Relaxed structures: R-3m RbErO2(0001) on Fm-3m MgO(100)

6 cells of RbErO2(0001) on 7 of MgO(100), with [1-210] along [01-3]; the film is strained by +4.6% and −3.8% in the plane and −0.1% along its normal. The learned potential PET-MAD placed the film on the substrate, for up to three pairs of terminations. DFT then relaxed up to 6 Å on each side of the interface, with the rest of the substrate held and the rest of the film rigid, and the same atoms of each slab alone.

The interface (18 Er, 63 Mg, 99 O and 18 Rb atoms), relaxed in r2SCAN+rVV10:
198
Lattice="2.9591 5.9181 0 -8.8772 2.9591 0 0 0 53.76" pbc="T T F"
O -1.482 1.479 6.849
O -7.4 4.438 6.849
O -4.441 4.438 6.849
O -1.482 4.438 6.849
O 1.477 4.438 6.849
O -4.441 7.397 6.849
O -1.482 7.397 6.849
Mg -5.921 2.959 6.865
Mg -2.962 2.959 6.865
Mg -0.003 2.959 6.865
Mg -5.921 5.918 6.865
Mg -2.962 5.918 6.865
Mg -0.003 5.918 6.865
Mg 2.956 5.918 6.865
Mg -1.482 1.479 8.953
O -5.921 2.958 8.972
O -2.962 2.958 8.972
O -0.003 2.958 8.972
Mg -7.4 4.439 8.953
Mg -4.441 4.439 8.953
Mg -1.482 4.439 8.953
Mg 1.477 4.439 8.953
O -5.921 5.918 8.972
O -2.962 5.918 8.972
O -0.003 5.918 8.972
O 2.956 5.918 8.972
Mg -4.441 7.397 8.953
Mg -1.482 7.397 8.953
Mg -5.92 2.959 11.047
Mg -2.961 2.959 11.047
Mg -0.002 2.959 11.047
Mg -5.92 5.918 11.047
Mg -2.961 5.918 11.047
Mg -0.002 5.918 11.047
Mg 2.957 5.918 11.047
O -1.481 1.479 11.065
O -7.399 4.438 11.065
O -4.44 4.438 11.065
O -1.481 4.438 11.065
O 1.478 4.438 11.065
O -4.44 7.397 11.065
O -1.481 7.397 11.065
O 0 0 13.147
Mg -4.439 1.48 13.147
Mg -1.479 1.48 13.147
O -5.918 2.959 13.147
O -2.959 2.959 13.147
O 0 2.959 13.147
Mg -7.398 4.439 13.147
Mg -4.439 4.439 13.147
Mg -1.479 4.439 13.147
Mg 1.48 4.439 13.147
O -5.918 5.918 13.147
O -2.959 5.918 13.147
O 0 5.918 13.147
Mg -4.439 7.398 13.147
Mg 0 0 15.24
O -4.439 1.48 15.24
O -1.479 1.48 15.24
Mg -5.918 2.959 15.24
Mg -2.959 2.959 15.24
Mg 0 2.959 15.24
O -7.398 4.439 15.24
O -4.439 4.439 15.24
O -1.479 4.439 15.24
O 1.48 4.439 15.24
Mg -5.918 5.918 15.24
Mg -2.959 5.918 15.24
Mg 0 5.918 15.24
O -4.439 7.398 15.24
O 0 0 17.332
Mg -4.439 1.48 17.332
Mg -1.479 1.48 17.332
O -5.918 2.959 17.332
O -2.959 2.959 17.332
O 0 2.959 17.332
Mg -7.398 4.439 17.332
Mg -4.439 4.439 17.332
Mg -1.479 4.439 17.332
Mg 1.48 4.439 17.332
O -5.918 5.918 17.332
O -2.959 5.918 17.332
O 0 5.918 17.332
Mg -4.439 7.398 17.332
Mg 0 0 19.433
O -4.438 1.479 19.438
O -1.479 1.48 19.438
Mg -5.918 2.959 19.434
Mg -2.959 2.959 19.434
Mg 0 2.959 19.434
O -7.397 4.439 19.438
O -4.438 4.438 19.438
O -1.479 4.439 19.438
O 1.48 4.439 19.438
Mg -5.918 5.918 19.434
Mg -2.959 5.918 19.434
Mg 0 5.918 19.434
O -4.438 7.398 19.438
O 0 0 21.537
Mg -4.438 1.479 21.543
Mg -1.479 1.48 21.543
O -5.918 2.959 21.539
O -2.958 2.959 21.537
O 0 2.959 21.538
Mg -7.396 4.438 21.542
Mg -4.438 4.438 21.543
Mg -1.478 4.439 21.543
Mg 1.479 4.439 21.542
O -5.916 5.918 21.537
O -2.959 5.918 21.538
O 0.001 5.918 21.54
Mg -4.437 7.398 21.543
Mg -8.876 2.959 23.62
Mg -5.917 2.959 23.634
Mg -2.96 2.958 23.622
Mg 0.003 2.96 23.629
Mg -5.92 5.915 23.624
Mg -2.956 5.919 23.623
Mg 0 5.917 23.634
O -4.438 1.48 23.662
O -1.478 1.48 23.678
O -7.397 4.438 23.66
O -4.436 4.44 23.671
O -1.48 4.437 23.668
O 1.482 4.44 23.665
O -4.439 7.397 23.675
Rb -1.573 2.325 27.903
Rb -3.55 5.286 27.907
Rb -5.509 8.252 27.913
O 0.261 1.377 29.693
O -1.712 4.335 29.691
O -3.684 7.294 29.694
O -3.074 1.427 29.817
O -5.048 4.386 29.818
O 1.859 4.386 29.818
Er -6.756 3.38 30.807
Er 0.148 3.38 30.803
Er -1.825 6.339 30.803
Er -3.324 3.371 30.925
Er -5.298 6.331 30.927
Er 1.607 6.331 30.926
O -5.009 2.364 31.969
O -1.49 2.401 32.026
O -6.982 5.323 31.969
O -0.078 5.323 31.968
O -3.462 5.359 32.026
O -5.435 8.318 32.027
Rb -3.209 1.39 34.091
Rb 0.243 1.39 34.091
Rb -5.181 4.349 34.091
Rb -1.729 4.349 34.091
Rb 1.723 4.349 34.091
Rb -3.702 7.308 34.091
O -6.805 3.365 36.193
O -3.353 3.365 36.193
O 0.099 3.365 36.193
O -5.326 6.324 36.193
O -1.873 6.324 36.193
O 1.579 6.324 36.193
Er -5.018 2.376 37.321
Er -1.565 2.376 37.321
Er -6.99 5.335 37.321
Er -3.538 5.335 37.321
Er -0.086 5.335 37.321
Er -5.511 8.294 37.321
O -3.229 1.386 38.448
O 0.224 1.386 38.448
O -5.201 4.346 38.448
O -1.749 4.346 38.448
O 1.703 4.345 38.448
O -3.722 7.304 38.448
Rb -6.825 3.363 40.55
Rb -3.373 3.363 40.55
Rb 0.079 3.363 40.55
Rb -5.346 6.322 40.55
Rb -1.894 6.322 40.55
Rb 1.559 6.322 40.55
O -1.658 2.352 42.598
O -3.63 5.311 42.598
O -5.603 8.27 42.598
O -5.048 2.385 42.651
O -7.02 5.344 42.651
O -0.116 5.344 42.651
Er 0.175 1.379 43.744
Er -1.798 4.338 43.744
Er -3.771 7.297 43.744
Er -3.293 1.372 43.868
Er -5.266 4.331 43.868
Er 1.639 4.331 43.868
O -6.978 3.325 44.875
O -0.074 3.325 44.875
O -2.047 6.284 44.875
O -3.422 3.373 44.986
O -5.394 6.333 44.986
O 1.51 6.333 44.986
Rb -1.591 2.414 46.834
Rb -3.564 5.373 46.834
Rb -5.537 8.332 46.834

The strained slab of R-3m RbErO2(0001) alone (18 Er, 36 O and 18 Rb atoms), relaxed in r2SCAN+rVV10:
72
Lattice="2.9591 5.9181 0 -8.8772 2.9591 0 0 0 33.6" pbc="T T F"
Rb -1.587 2.339 7.4
Rb -3.559 5.3 7.401
Rb -5.534 8.257 7.4
O 0.238 1.384 9.167
O -1.735 4.343 9.167
O -3.708 7.302 9.167
O -3.099 1.434 9.291
O -5.072 4.394 9.291
O 1.832 4.394 9.291
Er -6.778 3.387 10.284
Er 0.127 3.387 10.285
Er -1.846 6.346 10.285
Er -3.348 3.378 10.403
Er -5.321 6.337 10.403
Er 1.584 6.337 10.403
O -5.034 2.372 11.445
O -7.007 5.331 11.446
O -0.102 5.331 11.446
O -1.516 2.407 11.502
O -3.489 5.366 11.502
O -5.461 8.326 11.502
Rb -3.243 1.398 13.571
Rb 0.209 1.398 13.571
Rb -5.216 4.357 13.571
Rb -1.763 4.357 13.571
Rb 1.689 4.357 13.571
Rb -3.736 7.316 13.571
O -6.839 3.373 15.673
O -3.387 3.373 15.673
O 0.065 3.373 15.673
O -5.36 6.332 15.673
O -1.907 6.332 15.673
O 1.545 6.332 15.673
Er -5.052 2.384 16.801
Er -1.599 2.384 16.801
Er -7.024 5.343 16.801
Er -3.572 5.343 16.801
Er -0.12 5.342 16.801
Er -5.545 8.302 16.801
O -3.263 1.394 17.928
O 0.19 1.394 17.928
O -5.235 4.353 17.928
O -1.783 4.353 17.928
O 1.669 4.353 17.928
O -3.756 7.312 17.928
Rb -6.86 3.37 20.029
Rb -3.407 3.37 20.029
Rb 0.045 3.37 20.029
Rb -5.38 6.329 20.029
Rb -1.928 6.329 20.029
Rb 1.525 6.329 20.029
O -5.082 2.393 22.13
O -1.692 2.359 22.077
O -3.665 5.318 22.077
O -7.054 5.352 22.13
O -0.15 5.352 22.13
O -5.637 8.277 22.077
Er 0.141 1.387 23.224
Er -1.832 4.346 23.224
Er -3.805 7.305 23.224
Er -3.327 1.38 23.348
Er -5.3 4.339 23.348
Er 1.604 4.339 23.348
O -7.013 3.333 24.354
O -0.108 3.333 24.354
O -2.081 6.292 24.354
O -3.456 3.381 24.466
O -5.428 6.34 24.466
O 1.476 6.34 24.466
Rb -1.625 2.421 26.314
Rb -3.598 5.38 26.314
Rb -5.571 8.34 26.314
